Relaxed structures: P63/mmc Al5C3N(0001) on Fd-3m Ge(110)

10 cells of Al5C3N(0001) on 4 of Ge(110), with [1-100] along [001]; the film is strained by −1.7% and −3.7% in the plane and +1.2% along its normal. The learned potential PET-MAD placed the film on the substrate, for up to three pairs of terminations. DFT then relaxed up to 6 Å on each side of the interface, with the rest of the substrate held and the rest of the film rigid, and the same atoms of each slab alone.

The interface (100 Al, 60 C, 88 Ge, 8 H and 20 N atoms), relaxed in r2SCAN+rVV10:
276
Lattice="0 5.658 0 -16.0032 0 0 0 0 56" pbc="T T F"
H -15.992 1.942 6.509
H -11.992 1.942 6.509
H -7.991 1.942 6.509
H -3.99 1.942 6.509
H -14.002 5.136 6.506
H -10.001 5.136 6.506
H -6 5.136 6.506
H -1.999 5.136 6.506
Ge -15.999 2.852 7.751
Ge -11.999 2.852 7.751
Ge -7.998 2.852 7.751
Ge -3.997 2.852 7.751
Ge -13.999 4.229 7.751
Ge -9.998 4.229 7.751
Ge -5.997 4.229 7.751
Ge -1.997 4.229 7.751
Ge -13.999 0.001 9.723
Ge -9.998 0.001 9.723
Ge -5.998 0.001 9.723
Ge -1.997 0.001 9.723
Ge -15.999 1.418 9.722
Ge -11.998 1.418 9.722
Ge -7.998 1.418 9.722
Ge -3.997 1.418 9.722
Ge -16.001 2.829 11.725
Ge -12.001 2.829 11.725
Ge -8 2.829 11.725
Ge -3.999 2.829 11.725
Ge -14 4.246 11.725
Ge -9.999 4.246 11.725
Ge -5.999 4.246 11.725
Ge -1.998 4.246 11.725
Ge -14.003 0 13.726
Ge -10.002 0 13.726
Ge -6.001 0 13.726
Ge -2 0 13.726
Ge -12.002 1.415 13.726
Ge -8.002 1.415 13.726
Ge -4.001 1.415 13.726
Ge 0 1.415 13.726
Ge -12.002 2.829 15.726
Ge -8.002 2.829 15.726
Ge -4.001 2.829 15.726
Ge 0 2.829 15.726
Ge -14.003 4.244 15.726
Ge -10.002 4.244 15.726
Ge -6.001 4.244 15.726
Ge -2 4.244 15.726
Ge -14.003 0 17.726
Ge -10.002 0 17.726
Ge -6.001 0 17.726
Ge -2 0 17.726
Ge -12.002 1.415 17.726
Ge -8.002 1.415 17.726
Ge -4.001 1.415 17.726
Ge 0 1.415 17.726
Ge -12.002 2.829 19.727
Ge -8.002 2.829 19.727
Ge -4.001 2.829 19.727
Ge 0 2.829 19.727
Ge -14.003 4.244 19.727
Ge -10.002 4.244 19.727
Ge -6.001 4.244 19.727
Ge -2 4.244 19.727
Ge -14.003 0 21.727
Ge -10.002 0 21.727
Ge -6.001 0 21.727
Ge -2 0 21.727
Ge -12.002 1.415 21.727
Ge -8.002 1.415 21.727
Ge -4.001 1.415 21.727
Ge 0 1.415 21.727
Ge -15.964 2.844 23.706
Ge -8.036 2.846 23.705
Ge -3.998 2.847 23.702
Ge -6.017 4.224 23.688
Ge -1.98 4.223 23.688
Ge -13.956 4.276 23.757
Ge -10.043 4.277 23.757
Ge -11.999 2.795 23.855
Ge -3.997 1.318 25.643
Ge -16.001 1.449 25.693
Ge -7.994 1.453 25.692
Ge -6.032 5.63 25.664
Ge -1.963 5.628 25.664
Ge -14.003 0.004 25.817
Ge -9.99 0.006 25.816
Ge -11.997 1.481 26.022
Ge -3.993 3.18 27.16
Ge -7.858 2.665 27.782
Ge -0.126 2.663 27.781
Ge -6 4.359 27.757
Ge -1.983 4.353 27.756
Ge -14.27 4.317 27.851
Ge -9.717 4.321 27.851
Ge -11.992 3.287 28.242
Al -5.605 4.988 30.244
Al -2.354 4.987 30.244
Al -7.208 2.17 30.3
Al -0.749 2.168 30.298
Al -15.173 5.011 30.342
Al -8.787 5.014 30.345
Al -11.98 5.101 30.44
Al -13.677 2.163 30.474
Al -10.283 2.166 30.47
Al -3.978 2.157 30.491
C -11.981 3.132 30.479
C -13.587 0.328 30.834
C -10.373 0.33 30.834
C -7.183 0.313 30.788
C -3.979 0.27 30.76
C -0.775 0.309 30.787
C -5.592 3.123 30.797
C -2.364 3.121 30.799
C -15.202 3.175 30.872
C -8.759 3.179 30.871
Al -13.61 0.293 32.746
Al -10.349 0.294 32.746
Al -7.162 0.305 32.705
Al -3.978 0.268 32.697
Al -0.793 0.304 32.704
Al -11.979 3.113 32.661
Al -5.589 3.132 32.719
Al -2.365 3.132 32.72
Al -15.216 3.15 32.765
Al -8.743 3.151 32.764
C -13.562 2.203 33.707
C -10.396 2.203 33.706
C -3.978 2.192 33.727
C -11.979 4.991 33.679
C -5.577 5.025 33.732
C -2.378 5.025 33.732
C -7.175 2.199 33.754
C -0.78 2.198 33.755
C -15.183 5.032 33.76
C -8.775 5.033 33.76
Al -15.204 1.25 34.734
Al -11.979 1.285 34.722
Al -8.754 1.251 34.734
Al -5.566 1.26 34.728
Al -2.389 1.26 34.728
Al -13.572 4.079 34.729
Al -10.387 4.079 34.729
Al -7.161 4.099 34.739
Al -3.977 4.085 34.728
Al -0.793 4.099 34.739
C -15.18 1.254 36.649
C -11.979 1.254 36.649
C -8.778 1.254 36.649
C -5.578 1.254 36.649
C -2.377 1.254 36.649
C -13.579 4.083 36.649
C -10.379 4.083 36.649
C -7.178 4.083 36.649
C -3.977 4.083 36.649
C -0.777 4.083 36.649
Al -13.579 2.214 36.96
Al -10.379 2.214 36.96
Al -7.178 2.214 36.96
Al -3.977 2.214 36.96
Al -0.777 2.214 36.96
Al -15.18 5.043 36.96
Al -11.979 5.043 36.96
Al -8.778 5.043 36.96
Al -5.578 5.043 36.96
Al -2.377 5.043 36.96
Al -15.18 1.253 38.984
Al -11.979 1.253 38.984
Al -8.778 1.253 38.984
Al -5.578 1.253 38.984
Al -2.377 1.253 38.984
N -13.579 2.213 38.985
N -10.379 2.213 38.985
N -7.178 2.213 38.985
N -3.977 2.213 38.985
N -0.777 2.213 38.985
Al -13.579 4.082 38.984
Al -10.379 4.082 38.984
Al -7.178 4.082 38.984
Al -3.977 4.082 38.984
Al -0.777 4.082 38.984
N -15.18 5.042 38.985
N -11.979 5.042 38.985
N -8.778 5.042 38.985
N -5.578 5.042 38.985
N -2.377 5.042 38.985
Al -13.579 2.213 41.01
Al -10.378 2.213 41.01
Al -7.178 2.213 41.01
Al -3.977 2.213 41.01
Al -0.776 2.213 41.01
Al -15.179 5.042 41.01
Al -11.979 5.042 41.01
Al -8.778 5.042 41.01
Al -5.577 5.042 41.01
Al -2.377 5.042 41.01
C -15.18 1.253 41.322
C -11.979 1.253 41.322
C -8.778 1.253 41.322
C -5.578 1.253 41.322
C -2.377 1.253 41.322
C -13.579 4.082 41.322
C -10.379 4.082 41.322
C -7.178 4.082 41.322
C -3.977 4.082 41.322
C -0.777 4.082 41.322
Al -15.179 1.26 43.238
Al -11.978 1.26 43.238
Al -8.778 1.26 43.238
Al -5.577 1.26 43.238
Al -2.376 1.26 43.238
Al -13.579 4.089 43.238
Al -10.378 4.089 43.238
Al -7.177 4.089 43.238
Al -3.977 4.089 43.238
Al -0.776 4.089 43.238
C -13.578 2.198 44.239
C -10.378 2.198 44.239
C -7.177 2.198 44.239
C -3.976 2.198 44.239
C -0.776 2.198 44.239
C -15.179 5.027 44.239
C -11.978 5.027 44.239
C -8.777 5.027 44.239
C -5.577 5.027 44.239
C -2.376 5.027 44.239
Al -13.578 0.305 45.237
Al -10.377 0.305 45.237
Al -7.177 0.305 45.237
Al -3.976 0.305 45.237
Al -0.776 0.305 45.237
Al -15.178 3.134 45.237
Al -11.978 3.134 45.237
Al -8.777 3.134 45.237
Al -5.577 3.134 45.237
Al -2.376 3.134 45.237
C -13.577 0.307 47.145
C -10.377 0.307 47.145
C -7.176 0.307 47.145
C -3.975 0.307 47.145
C -0.775 0.307 47.145
C -15.178 3.136 47.145
C -11.977 3.136 47.145
C -8.776 3.136 47.145
C -5.576 3.136 47.145
C -2.375 3.136 47.145
Al -13.578 2.175 47.482
Al -10.377 2.175 47.482
Al -7.177 2.175 47.482
Al -3.976 2.175 47.482
Al -0.775 2.175 47.482
Al -15.178 5.004 47.482
Al -11.978 5.004 47.482
Al -8.777 5.004 47.482
Al -5.576 5.004 47.482
Al -2.376 5.004 47.482
Al -13.576 0.304 49.403
Al -10.376 0.304 49.403
Al -7.175 0.304 49.403
Al -3.974 0.304 49.403
Al -0.774 0.304 49.403
Al -15.177 3.133 49.403
Al -11.976 3.133 49.403
Al -8.775 3.133 49.403
Al -5.575 3.133 49.403
Al -2.374 3.133 49.403
N -13.576 2.175 49.541
N -10.375 2.175 49.541
N -7.174 2.175 49.541
N -3.974 2.175 49.541
N -0.773 2.175 49.541
N -15.176 5.004 49.541
N -11.975 5.004 49.541
N -8.775 5.004 49.541
N -5.574 5.004 49.541
N -2.373 5.004 49.541

The strained slab of P63/mmc Al5C3N(0001) alone (100 Al, 60 C and 20 N atoms), relaxed in r2SCAN+rVV10:
180
Lattice="0 5.658 0 -16.0032 0 0 0 0 33.6" pbc="T T F"
Al -13.575 2.201 7.302
Al -10.374 2.201 7.302
Al -7.174 2.201 7.302
Al -3.973 2.201 7.302
Al -0.772 2.201 7.302
Al -15.175 5.03 7.302
Al -11.975 5.03 7.302
Al -8.774 5.03 7.302
Al -5.573 5.03 7.302
Al -2.373 5.03 7.302
C -13.575 0.331 7.567
C -10.374 0.331 7.567
C -7.174 0.331 7.567
C -3.973 0.331 7.567
C -0.772 0.331 7.567
C -15.175 3.16 7.567
C -11.975 3.16 7.567
C -8.774 3.16 7.567
C -5.573 3.16 7.567
C -2.373 3.16 7.567
Al -13.575 0.322 9.5
Al -10.374 0.322 9.5
Al -7.173 0.322 9.5
Al -3.973 0.322 9.5
Al -0.772 0.322 9.499
Al -15.175 3.151 9.5
Al -11.974 3.151 9.5
Al -8.774 3.151 9.5
Al -5.573 3.151 9.5
Al -2.372 3.151 9.5
C -13.575 2.215 10.506
C -10.374 2.215 10.506
C -7.173 2.215 10.506
C -3.973 2.215 10.506
C -0.772 2.215 10.506
C -15.175 5.044 10.506
C -11.974 5.044 10.506
C -8.774 5.044 10.506
C -5.573 5.044 10.506
C -2.372 5.044 10.506
Al -15.175 1.28 11.508
Al -11.974 1.28 11.508
Al -8.774 1.28 11.508
Al -5.573 1.28 11.508
Al -2.372 1.28 11.508
Al -13.575 4.109 11.508
Al -10.374 4.109 11.508
Al -7.173 4.109 11.508
Al -3.973 4.109 11.508
Al -0.772 4.109 11.508
C -15.175 1.274 13.424
C -11.974 1.274 13.424
C -8.774 1.274 13.424
C -5.573 1.274 13.424
C -2.372 1.274 13.424
C -13.575 4.103 13.424
C -10.374 4.103 13.424
C -7.173 4.103 13.424
C -3.973 4.103 13.424
C -0.772 4.103 13.424
Al -13.574 2.235 13.736
Al -10.374 2.235 13.736
Al -7.173 2.235 13.736
Al -3.973 2.235 13.736
Al -0.772 2.235 13.736
Al -15.175 5.064 13.736
Al -11.974 5.064 13.736
Al -8.773 5.064 13.736
Al -5.573 5.064 13.736
Al -2.372 5.064 13.736
Al -15.175 1.274 15.759
Al -11.974 1.274 15.759
Al -8.774 1.274 15.759
Al -5.573 1.274 15.759
Al -2.372 1.274 15.759
N -13.575 2.233 15.761
N -10.374 2.233 15.761
N -7.173 2.233 15.761
N -3.973 2.233 15.761
N -0.772 2.233 15.761
Al -13.575 4.103 15.759
Al -10.374 4.103 15.759
Al -7.173 4.103 15.759
Al -3.973 4.103 15.759
Al -0.772 4.103 15.759
N -15.175 5.062 15.761
N -11.974 5.062 15.761
N -8.774 5.062 15.761
N -5.573 5.062 15.761
N -2.372 5.062 15.761
Al -13.574 2.233 17.785
Al -10.373 2.233 17.785
Al -7.173 2.233 17.785
Al -3.972 2.233 17.785
Al -0.772 2.233 17.785
Al -15.175 5.062 17.785
Al -11.974 5.062 17.785
Al -8.773 5.062 17.785
Al -5.573 5.062 17.785
Al -2.372 5.062 17.785
C -15.175 1.273 18.098
C -11.974 1.273 18.098
C -8.774 1.273 18.098
C -5.573 1.273 18.098
C -2.372 1.273 18.098
C -13.574 4.102 18.098
C -10.374 4.102 18.098
C -7.173 4.102 18.098
C -3.973 4.102 18.098
C -0.772 4.102 18.098
Al -15.174 1.28 20.014
Al -11.973 1.28 20.014
Al -8.773 1.28 20.014
Al -5.572 1.28 20.014
Al -2.372 1.28 20.014
Al -13.574 4.109 20.014
Al -10.373 4.109 20.014
Al -7.173 4.109 20.014
Al -3.972 4.109 20.014
Al -0.771 4.109 20.014
C -13.573 2.218 21.014
C -10.373 2.218 21.014
C -7.172 2.218 21.014
C -3.971 2.218 21.014
C -0.771 2.218 21.014
C -15.174 5.047 21.014
C -11.973 5.047 21.014
C -8.773 5.047 21.014
C -5.572 5.047 21.014
C -2.371 5.047 21.014
Al -13.573 0.326 22.013
Al -10.373 0.326 22.013
Al -7.172 0.326 22.013
Al -3.971 0.326 22.013
Al -0.771 0.326 22.013
Al -15.174 3.155 22.013
Al -11.973 3.155 22.013
Al -8.772 3.155 22.013
Al -5.572 3.155 22.013
Al -2.371 3.155 22.013
C -13.572 0.327 23.92
C -10.372 0.327 23.92
C -7.171 0.327 23.92
C -3.97 0.327 23.92
C -0.77 0.327 23.92
C -15.173 3.156 23.92
C -11.972 3.156 23.92
C -8.771 3.156 23.92
C -5.571 3.156 23.92
C -2.37 3.156 23.92
Al -13.573 2.195 24.257
Al -10.372 2.195 24.257
Al -7.172 2.195 24.257
Al -3.971 2.195 24.257
Al -0.77 2.195 24.257
Al -15.173 5.024 24.257
Al -11.973 5.024 24.257
Al -8.772 5.024 24.257
Al -5.572 5.024 24.257
Al -2.371 5.024 24.257
Al -13.572 0.324 26.178
Al -10.371 0.324 26.178
Al -7.17 0.324 26.178
Al -3.97 0.324 26.178
Al -0.769 0.324 26.178
Al -15.172 3.153 26.178
Al -11.971 3.153 26.178
Al -8.771 3.153 26.178
Al -5.57 3.153 26.178
Al -2.369 3.153 26.178
N -13.571 2.195 26.317
N -10.37 2.195 26.317
N -7.17 2.195 26.317
N -3.969 2.195 26.317
N -0.768 2.195 26.317
N -15.171 5.024 26.317
N -11.971 5.024 26.317
N -8.77 5.024 26.317
N -5.569 5.024 26.317
N -2.369 5.024 26.317

The interface (100 Al, 60 C, 88 Ge, 8 H and 20 N atoms), relaxed in r2SCAN+rVV10:
276
Lattice="0 5.658 0 -16.0032 0 0 0 0 57.6" pbc="T T F"
H -15.992 1.942 7.072
H -11.992 1.942 7.072
H -7.991 1.942 7.072
H -3.99 1.942 7.072
H -14.002 5.136 7.069
H -10.001 5.136 7.069
H -6 5.136 7.069
H -1.999 5.136 7.069
Ge -15.999 2.852 8.314
Ge -11.999 2.852 8.314
Ge -7.998 2.852 8.314
Ge -3.997 2.852 8.314
Ge -13.999 4.229 8.314
Ge -9.998 4.229 8.314
Ge -5.997 4.229 8.314
Ge -1.997 4.229 8.314
Ge -13.999 0.001 10.286
Ge -9.998 0.001 10.286
Ge -5.998 0.001 10.286
Ge -1.997 0.001 10.286
Ge -15.999 1.418 10.285
Ge -11.998 1.418 10.285
Ge -7.998 1.418 10.285
Ge -3.997 1.418 10.285
Ge -16.001 2.829 12.288
Ge -12.001 2.829 12.288
Ge -8 2.829 12.288
Ge -3.999 2.829 12.288
Ge -14 4.246 12.288
Ge -9.999 4.246 12.288
Ge -5.999 4.246 12.288
Ge -1.998 4.246 12.288
Ge -14.003 0 14.289
Ge -10.002 0 14.289
Ge -6.001 0 14.289
Ge -2 0 14.289
Ge -12.002 1.415 14.289
Ge -8.002 1.415 14.289
Ge -4.001 1.415 14.289
Ge 0 1.415 14.289
Ge -12.002 2.829 16.289
Ge -8.002 2.829 16.289
Ge -4.001 2.829 16.289
Ge 0 2.829 16.289
Ge -14.003 4.244 16.289
Ge -10.002 4.244 16.289
Ge -6.001 4.244 16.289
Ge -2 4.244 16.289
Ge -14.003 0 18.29
Ge -10.002 0 18.29
Ge -6.001 0 18.29
Ge -2 0 18.29
Ge -12.002 1.415 18.29
Ge -8.002 1.415 18.29
Ge -4.001 1.415 18.29
Ge 0 1.415 18.29
Ge -12.002 2.829 20.29
Ge -8.002 2.829 20.29
Ge -4.001 2.829 20.29
Ge 0 2.829 20.29
Ge -14.003 4.244 20.29
Ge -10.002 4.244 20.29
Ge -6.001 4.244 20.29
Ge -2 4.244 20.29
Ge -14.003 0 22.29
Ge -10.002 0 22.29
Ge -6.001 0 22.29
Ge -2 0 22.29
Ge -12.002 1.415 22.29
Ge -8.002 1.415 22.29
Ge -4.001 1.415 22.29
Ge 0 1.415 22.29
Ge -12.002 2.809 24.299
Ge -8.026 2.84 24.303
Ge -0.042 2.815 24.288
Ge -4.029 2.854 24.293
Ge -14.024 4.193 24.26
Ge -10.021 4.256 24.305
Ge -6.033 4.279 24.32
Ge -2.023 4.256 24.298
Ge -14.046 0.002 26.236
Ge -6.041 0.057 26.322
Ge -12.039 1.374 26.287
Ge -4.003 1.43 26.324
Ge -0.036 1.4 26.282
Ge -2.038 5.619 26.335
Ge -8.081 1.444 26.36
Ge -10.03 5.596 26.362
Ge -14.079 3.836 27.804
Ge -4.048 3.272 27.926
Ge -8.111 3.29 27.989
Ge -12.078 2.623 28.39
Ge -0.102 2.659 28.384
Ge -10.28 4.33 28.499
Ge -1.908 4.348 28.456
Ge -6.052 4.568 28.546
Al -15.815 2.131 30.902
Al -12.563 2.133 30.904
Al -10.931 4.978 30.994
Al -1.453 4.973 30.96
N -15.829 0.26 31.319
N -12.564 0.261 31.318
N -14.19 3.05 31.332
N -11.02 3.122 31.443
N -1.369 3.113 31.427
N -9.405 0.296 31.5
N -2.99 0.285 31.478
N -7.803 3.13 31.516
N -4.591 3.124 31.514
Al -14.197 4.952 31.499
N -6.202 0.315 31.573
Al -2.982 2.161 31.643
Al -4.605 5.006 31.624
Al -9.411 2.168 31.658
Al -6.199 2.179 31.673
Al -7.799 5.01 31.66
Al -15.851 0.307 33.335
Al -12.555 0.31 33.343
Al -14.199 3.01 33.318
Al -11.133 3.161 33.416
Al -1.264 3.157 33.402
Al -2.888 0.248 33.489
Al -9.511 0.257 33.506
Al -6.195 0.3 33.587
Al -7.835 3.128 33.584
Al -4.557 3.128 33.571
C -14.203 4.939 33.72
C -2.914 2.157 33.844
C -9.48 2.165 33.853
C -6.196 2.186 33.919
C -7.838 5.012 33.901
C -4.557 5.009 33.901
C -15.763 2.105 33.964
C -12.639 2.107 33.969
C -11.07 4.965 33.997
C -1.331 4.959 33.995
Al -14.204 4.981 35.718
Al -9.448 2.162 35.796
Al -6.199 2.172 35.841
Al -2.952 2.159 35.79
Al -7.823 5.001 35.827
Al -4.577 4.999 35.827
Al -15.788 2.145 35.852
Al -12.618 2.145 35.855
Al -11.03 4.982 35.87
Al -1.373 4.981 35.869
C -15.803 0.264 36.834
C -12.602 0.264 36.834
C -9.401 0.264 36.834
C -6.201 0.264 36.834
C -3 0.264 36.834
C -14.202 3.093 36.834
C -11.002 3.093 36.834
C -7.801 3.093 36.834
C -4.6 3.093 36.834
C -1.4 3.093 36.834
Al -14.202 1.202 37.834
Al -11.002 1.202 37.834
Al -7.801 1.202 37.834
Al -4.6 1.202 37.834
Al -1.4 1.202 37.834
Al -15.803 4.03 37.834
Al -12.602 4.03 37.834
Al -9.401 4.03 37.834
Al -6.201 4.03 37.834
Al -3 4.03 37.834
C -14.203 1.209 39.751
C -11.002 1.209 39.751
C -7.802 1.209 39.751
C -4.601 1.209 39.751
C -1.401 1.209 39.751
C -15.803 4.038 39.751
C -12.603 4.038 39.751
C -9.402 4.038 39.751
C -6.202 4.038 39.751
C -3.001 4.038 39.751
Al -15.803 0.249 40.062
Al -12.603 0.249 40.062
Al -9.402 0.249 40.062
Al -6.202 0.249 40.062
Al -3.001 0.249 40.062
Al -14.203 3.078 40.062
Al -11.002 3.078 40.062
Al -7.802 3.078 40.062
Al -4.601 3.078 40.062
Al -1.401 3.078 40.062
N -15.803 0.25 42.087
N -12.603 0.25 42.087
N -9.402 0.25 42.087
N -6.201 0.25 42.087
N -3.001 0.25 42.087
Al -14.203 1.21 42.086
Al -11.002 1.21 42.086
Al -7.802 1.21 42.086
Al -4.601 1.21 42.086
Al -1.4 1.21 42.086
N -14.203 3.079 42.087
N -11.002 3.079 42.087
N -7.802 3.079 42.087
N -4.601 3.079 42.087
N -1.4 3.079 42.087
Al -15.803 4.039 42.086
Al -12.603 4.039 42.086
Al -9.402 4.039 42.086
Al -6.201 4.039 42.086
Al -3.001 4.039 42.086
Al -15.803 0.25 44.112
Al -12.603 0.25 44.112
Al -9.402 0.25 44.112
Al -6.201 0.25 44.112
Al -3.001 0.25 44.112
Al -14.203 3.079 44.112
Al -11.002 3.079 44.112
Al -7.802 3.079 44.112
Al -4.601 3.079 44.112
Al -1.4 3.079 44.112
C -14.203 1.211 44.424
C -11.002 1.211 44.424
C -7.802 1.211 44.424
C -4.601 1.211 44.424
C -1.4 1.211 44.424
C -15.803 4.04 44.424
C -12.603 4.04 44.424
C -9.402 4.04 44.424
C -6.201 4.04 44.424
C -3.001 4.04 44.424
Al -14.203 1.203 46.336
Al -11.002 1.203 46.336
Al -7.801 1.203 46.336
Al -4.601 1.203 46.336
Al -1.4 1.203 46.336
Al -15.803 4.032 46.336
Al -12.602 4.032 46.336
Al -9.402 4.032 46.336
Al -6.201 4.032 46.336
Al -3 4.032 46.336
C -15.803 0.265 47.326
C -12.602 0.265 47.326
C -9.401 0.265 47.326
C -6.2 0.265 47.326
C -3 0.265 47.326
C -14.202 3.094 47.326
C -11.002 3.094 47.326
C -7.801 3.094 47.326
C -4.6 3.094 47.326
C -1.4 3.094 47.326
Al -15.8 2.158 48.345
Al -12.599 2.158 48.345
Al -9.399 2.158 48.345
Al -6.198 2.158 48.345
Al -2.997 2.158 48.345
Al -14.199 4.987 48.345
Al -10.999 4.987 48.345
Al -7.798 4.987 48.345
Al -4.598 4.987 48.345
Al -1.397 4.987 48.345
C -15.805 2.152 50.28
C -12.604 2.152 50.28
C -9.404 2.152 50.28
C -6.203 2.152 50.28
C -3.002 2.152 50.28
C -14.205 4.981 50.28
C -11.004 4.981 50.28
C -7.803 4.981 50.28
C -4.603 4.981 50.28
C -1.402 4.981 50.28
Al -15.805 0.282 50.565
Al -12.604 0.282 50.565
Al -9.404 0.282 50.565
Al -6.203 0.282 50.565
Al -3.002 0.282 50.565
Al -14.205 3.111 50.565
Al -11.004 3.111 50.565
Al -7.803 3.111 50.565
Al -4.603 3.111 50.565
Al -1.402 3.111 50.565

The strained slab of P63/mmc Al5C3N(0001) alone (100 Al, 60 C and 20 N atoms), relaxed in r2SCAN+rVV10:
180
Lattice="0 5.658 0 -16.0032 0 0 0 0 33.6" pbc="T T F"
N -15.846 0.281 7.281
N -12.646 0.28 7.281
N -9.445 0.28 7.281
N -6.244 0.281 7.281
N -3.044 0.28 7.281
N -14.246 3.109 7.281
N -11.045 3.11 7.281
N -7.845 3.11 7.281
N -4.644 3.109 7.281
N -1.444 3.11 7.281
Al -15.846 2.152 7.416
Al -12.646 2.152 7.416
Al -9.445 2.151 7.416
Al -6.245 2.152 7.416
Al -3.044 2.152 7.416
Al -14.246 4.981 7.416
Al -11.045 4.981 7.416
Al -7.845 4.981 7.416
Al -4.644 4.98 7.416
Al -1.443 4.981 7.416
Al -15.846 0.28 9.337
Al -12.646 0.28 9.337
Al -9.445 0.28 9.337
Al -6.245 0.28 9.337
Al -3.044 0.28 9.337
Al -14.246 3.109 9.337
Al -11.045 3.109 9.337
Al -7.845 3.109 9.337
Al -4.644 3.109 9.337
Al -1.444 3.109 9.337
C -15.846 2.149 9.67
C -12.646 2.149 9.67
C -9.445 2.149 9.67
C -6.244 2.148 9.67
C -3.044 2.149 9.67
C -14.246 4.978 9.67
C -11.045 4.978 9.67
C -7.845 4.978 9.67
C -4.644 4.978 9.67
C -1.443 4.978 9.67
Al -15.846 2.157 11.583
Al -12.645 2.157 11.583
Al -9.445 2.157 11.583
Al -6.244 2.157 11.583
Al -3.043 2.157 11.583
Al -14.246 4.986 11.583
Al -11.045 4.986 11.583
Al -7.844 4.986 11.583
Al -4.644 4.986 11.583
Al -1.443 4.986 11.583
C -15.846 0.263 12.586
C -12.645 0.263 12.586
C -9.445 0.263 12.586
C -6.244 0.263 12.586
C -3.043 0.263 12.586
C -14.246 3.092 12.586
C -11.045 3.092 12.586
C -7.844 3.092 12.586
C -4.644 3.092 12.586
C -1.443 3.092 12.586
Al -14.246 1.2 13.586
Al -11.045 1.2 13.586
Al -7.844 1.2 13.586
Al -4.644 1.2 13.586
Al -1.443 1.2 13.586
Al -15.846 4.029 13.586
Al -12.645 4.029 13.586
Al -9.445 4.029 13.586
Al -6.244 4.029 13.586
Al -3.043 4.029 13.586
C -14.246 1.208 15.503
C -11.046 1.208 15.503
C -7.845 1.208 15.503
C -4.644 1.208 15.503
C -1.444 1.208 15.503
C -15.847 4.037 15.503
C -12.646 4.037 15.503
C -9.445 4.037 15.503
C -6.245 4.037 15.503
C -3.044 4.037 15.503
Al -15.847 0.248 15.814
Al -12.646 0.248 15.814
Al -9.445 0.248 15.814
Al -6.245 0.248 15.814
Al -3.044 0.248 15.814
Al -14.246 3.077 15.814
Al -11.046 3.077 15.814
Al -7.845 3.077 15.814
Al -4.644 3.077 15.814
Al -1.444 3.077 15.814
N -15.847 0.249 17.838
N -12.646 0.249 17.838
N -9.445 0.249 17.838
N -6.245 0.249 17.838
N -3.044 0.249 17.838
Al -14.246 1.209 17.837
Al -11.046 1.209 17.837
Al -7.845 1.209 17.837
Al -4.644 1.209 17.837
Al -1.444 1.209 17.837
N -14.246 3.078 17.838
N -11.046 3.078 17.838
N -7.845 3.078 17.838
N -4.644 3.078 17.838
N -1.444 3.078 17.838
Al -15.847 4.038 17.837
Al -12.646 4.038 17.837
Al -9.445 4.038 17.837
Al -6.245 4.038 17.837
Al -3.044 4.038 17.837
Al -15.847 0.249 19.863
Al -12.646 0.249 19.863
Al -9.445 0.249 19.863
Al -6.245 0.249 19.863
Al -3.044 0.249 19.863
Al -14.246 3.078 19.863
Al -11.046 3.078 19.863
Al -7.845 3.078 19.863
Al -4.644 3.078 19.863
Al -1.444 3.078 19.863
C -14.246 1.21 20.176
C -11.046 1.21 20.176
C -7.845 1.21 20.176
C -4.644 1.21 20.176
C -1.444 1.21 20.176
C -15.847 4.039 20.176
C -12.646 4.039 20.176
C -9.445 4.039 20.176
C -6.245 4.039 20.176
C -3.044 4.039 20.176
Al -14.246 1.202 22.088
Al -11.045 1.202 22.088
Al -7.845 1.202 22.088
Al -4.644 1.202 22.088
Al -1.443 1.202 22.088
Al -15.846 4.031 22.088
Al -12.646 4.031 22.088
Al -9.445 4.031 22.088
Al -6.244 4.031 22.088
Al -3.044 4.031 22.088
C -15.846 0.264 23.078
C -12.645 0.264 23.078
C -9.444 0.264 23.078
C -6.244 0.264 23.078
C -3.043 0.264 23.078
C -14.245 3.093 23.078
C -11.045 3.093 23.078
C -7.844 3.093 23.078
C -4.644 3.093 23.078
C -1.443 3.093 23.078
Al -15.843 2.157 24.097
Al -12.642 2.157 24.097
Al -9.442 2.157 24.097
Al -6.241 2.157 24.097
Al -3.041 2.157 24.097
Al -14.243 4.986 24.097
Al -11.042 4.986 24.097
Al -7.841 4.986 24.097
Al -4.641 4.986 24.097
Al -1.44 4.986 24.097
C -15.848 2.151 26.032
C -12.648 2.151 26.032
C -9.447 2.151 26.032
C -6.246 2.151 26.032
C -3.046 2.151 26.032
C -14.248 4.98 26.032
C -11.047 4.98 26.032
C -7.847 4.98 26.032
C -4.646 4.98 26.032
C -1.445 4.98 26.032
Al -15.848 0.281 26.317
Al -12.648 0.281 26.317
Al -9.447 0.281 26.317
Al -6.246 0.281 26.317
Al -3.046 0.281 26.317
Al -14.248 3.111 26.317
Al -11.047 3.111 26.317
Al -7.847 3.111 26.317
Al -4.646 3.111 26.317
Al -1.446 3.111 26.317
